Relaxed surfaces of TiNbN2 (P4/mmm)

Miller indices refer to the conventional cell with roughly a = 3.1 Å, c = 4.4 Å. A slab's termination, or an adsorbate's site, needn't be the most stable one. Unless it was free, the lattice is the bulk crystal's, which may come from another functional.

A (110) slab (8 N, 4 Nb and 4 Ti atoms), relaxed in RPBE with the first 8 atoms held:
16
Lattice="4.358 0 0 0 4.3717 0 0 0 21.3375" pbc="T T F"
N 0 0 9.576
Nb 2.179 0 9.576
Ti 0 2.186 9.576
N 2.179 2.186 9.576
Ti 0 0 11.762
N 2.179 0 11.762
N 0 2.186 11.762
Nb 2.179 2.186 11.762
N 2.179 0 7.261
N 0 2.186 7.339
Ti 0 0 7.544
Nb 2.179 2.186 7.517
Nb 2.179 0 13.82
Ti 0 2.186 13.793
N 0 0 13.998
N 2.179 2.186 14.077

A (110) slab (8 N, 4 Nb and 4 Ti atoms), relaxed in RPBE with the first 8 atoms held:
16
Lattice="4.358 0 0 0 4.3717 0 0 0 21.3375" pbc="T T F"
N 2.179 0 6.011
N 0 2.186 6.089
Ti 0 0 6.294
Nb 2.179 2.186 6.267
N 0 0 8.326
Nb 2.179 0 8.326
Ti 0 2.186 8.326
N 2.179 2.186 8.326
Ti 0 0 10.531
N 2.179 0 10.517
N 0 2.186 10.522
Nb 2.179 2.186 10.62
Nb 2.179 0 12.596
Ti 0 2.186 12.573
N 0 0 12.78
N 2.179 2.186 12.878

A (110) slab with CO added as an adsorbate (1 C, 16 N, 8 Nb, 1 O and 8 Ti atoms), relaxed in RPBE with the first 16 atoms held:
34
Lattice="4.358 4.3717 0 -4.358 4.3717 0 0 0 21.3375" pbc="T T F"
N -2.179 4.372 6.011
N 2.179 4.372 6.011
N 0 2.186 6.089
N 0 6.558 6.089
Ti 0 0 6.294
Nb -2.179 2.186 6.267
Nb 2.179 2.186 6.267
Ti 0 4.372 6.294
N 0 0 8.326
N -2.179 2.186 8.326
Ti 0 2.186 8.326
N 2.179 2.186 8.326
Nb -2.179 4.372 8.326
N 0 4.372 8.326
Nb 2.179 4.372 8.326
Ti 0 6.558 8.326
N 0 2.185 10.526
Ti -4.302 4.371 10.504
N -2.179 4.37 10.489
Ti -0.056 4.371 10.504
N 2.179 4.37 10.52
N 0 6.557 10.526
Nb -2.179 2.233 10.608
Nb -2.179 6.508 10.607
Ti 0.001 2.184 12.559
Nb 2.179 4.369 12.569
Ti -0.001 6.556 12.559
N 0.035 4.37 12.708
N 4.323 4.37 12.708
N 2.179 2.214 12.827
Nb -2.179 4.369 12.751
N 2.179 6.523 12.825
C -2.179 4.361 14.901
O -2.179 4.352 16.063

A (110) slab with CO added as an adsorbate (1 C, 16 N, 8 Nb, 1 O and 8 Ti atoms), relaxed in RPBE with the first 16 atoms held:
34
Lattice="4.358 4.3717 0 -4.358 4.3717 0 0 0 21.3375" pbc="T T F"
N -2.179 4.372 6.011
N 2.179 4.372 6.011
N 0 2.186 6.089
N 0 6.558 6.089
Ti 0 0 6.294
Nb -2.179 2.186 6.267
Nb 2.179 2.186 6.267
Ti 0 4.372 6.294
N 0 0 8.326
N -2.179 2.186 8.326
Ti 0 2.186 8.326
N 2.179 2.186 8.326
Nb -2.179 4.372 8.326
N 0 4.372 8.326
Nb 2.179 4.372 8.326
Ti 0 6.558 8.326
Ti 0 0.055 10.524
N -0.001 2.186 10.497
Ti 0 4.316 10.523
N -2.179 4.372 10.516
N 2.179 4.371 10.516
N -0.001 6.558 10.535
Nb -2.136 2.186 10.611
Nb 2.134 2.186 10.613
Nb -2.179 4.372 12.583
Nb 2.178 4.371 12.583
Ti -0.001 6.556 12.552
Ti 0 2.187 12.707
N -0.001 4.397 12.725
N -0.001 8.717 12.726
N -2.14 6.558 12.841
N 2.139 6.558 12.838
C 0.003 2.186 14.863
O 0.006 2.185 16.019

A (110) slab (16 N, 8 Nb and 8 Ti atoms), relaxed in RPBE with the first 16 atoms held:
32
Lattice="4.358 4.3717 0 -4.358 4.3717 0 0 0 21.3375" pbc="T T F"
N -2.179 4.372 6.011
N 2.179 4.372 6.011
N 0 2.186 6.089
N 0 6.558 6.089
Ti 0 0 6.294
Nb -2.179 2.186 6.267
Nb 2.179 2.186 6.267
Ti 0 4.372 6.294
N 0 0 8.326
N -2.179 2.186 8.326
Ti 0 2.186 8.326
N 2.179 2.186 8.326
Nb -2.179 4.372 8.326
N 0 4.372 8.326
Nb 2.179 4.372 8.326
Ti 0 6.558 8.326
Ti -0.001 0.002 10.498
N 0 2.188 10.516
N -2.179 4.372 10.51
Ti 0.001 4.373 10.498
N 2.179 4.372 10.51
N 0 6.56 10.516
Nb -2.179 2.187 10.611
Nb 2.179 2.186 10.612
Ti 0.001 2.187 12.559
Nb -2.179 4.374 12.58
Nb 2.179 4.373 12.579
Ti -0.001 6.559 12.559
N 0 0.001 12.745
N 0 4.373 12.745
N -2.179 2.188 12.88
N 2.179 2.188 12.883
